Relaxed structures: In0.5625Ga0.4375As/In0.25Al0.75As0.5625Sb0.4375 on In0.625Al0.375As(001)

Each layer is strained to the substrate's lattice, and an alloy is one quasirandom cell.

A superlattice of the two layers (Al17As39Ga11In20Sb9), relaxed in r2SCAN:
96
Lattice="8.3835 0 0 0 8.3835 0 0 0 35.6347" pbc="T T T"
Ga 4.257 4.211 0.732
In 4.224 8.341 0.699
In 8.348 0.019 0.761
In 8.331 4.163 0.786
As 2.207 4.257 2.128
As 6.185 4.195 2.278
As 2.111 8.296 2.266
As 6.268 8.38 2.373
Ga 2.116 6.225 3.615
In 2.13 2.137 3.687
Ga 6.248 2.139 3.685
Ga 6.269 6.245 3.67
As 0.008 6.183 4.99
As 4.183 6.196 5.023
As 8.273 2.192 5.1
As 4.299 2.183 5.167
Ga 4.223 4.235 6.526
Ga 8.35 4.225 6.504
In 4.222 8.337 6.548
In 8.343 8.344 6.53
As 2.093 4.198 7.831
As 6.29 4.3 7.945
As 2.097 0.007 8.034
As 6.276 8.277 8.149
In 2.118 2.162 9.503
In 6.272 2.153 9.512
In 2.116 6.236 9.499
Ga 6.275 6.232 9.503
As 8.281 6.277 10.913
As 0.008 2.094 11.038
As 4.301 6.182 11.001
As 4.191 2.201 11.12
Ga 4.226 4.229 12.518
In 8.362 4.23 12.519
In 4.232 8.347 12.538
In 8.342 8.335 12.547
As 2.196 4.308 13.929
As 6.2 4.196 14.005
As 2.099 8.262 14.071
As 6.283 0.008 14.187
In 2.103 2.14 15.429
Ga 6.264 6.221 15.437
Ga 6.275 2.175 15.454
Ga 2.125 6.232 15.468
As 4.22 6.18 16.849
As 8.36 6.155 16.787
As 4.288 2.227 16.899
As 8.283 2.223 16.89
In 4.302 0.009 18.274
Al 8.351 4.225 18.337
In 8.266 8.349 18.26
Al 4.227 4.21 18.357
As 2.09 4.267 19.685
As 6.297 4.2 19.772
Sb 2.095 8.307 19.893
As 6.281 0.009 19.969
Al 6.293 2.149 21.243
Al 6.23 6.245 21.2
Al 2.176 6.119 21.312
In 2.062 2.239 21.383
As 4.332 2.212 22.72
As 4.248 6.151 22.66
As 8.215 2.127 22.815
Sb 8.347 6.268 22.797
In 4.274 8.365 24.145
Al 4.325 4.191 24.161
Al 8.254 0.121 24.27
Al 8.24 4.085 24.285
Sb 2.125 4.152 25.665
As 6.246 4.17 25.704
As 6.332 0.037 25.81
Sb 2.032 0.055 25.8
Al 6.301 6.251 27.057
Al 6.213 2.154 27.177
Al 2.071 6.249 27.258
Al 2.216 2.155 27.384
As 4.276 2.235 28.717
Sb 4.258 6.194 28.705
Sb 8.344 2.201 28.782
Sb 8.304 6.169 28.766
In 4.321 0.113 30.237
Al 4.245 4.102 30.337
In 8.235 8.37 30.432
Al 8.344 4.189 30.502
As 2.154 4.22 31.728
As 6.236 4.141 31.864
Sb 2.164 8.314 31.924
As 6.192 0.04 32.067
Al 6.146 6.233 33.245
Al 2.273 6.103 33.314
Al 6.246 2.142 33.402
In 2.114 2.218 33.458
Sb 8.378 6.254 34.641
As 8.257 2.116 34.826
As 4.238 6.145 34.81
As 4.299 2.21 34.933
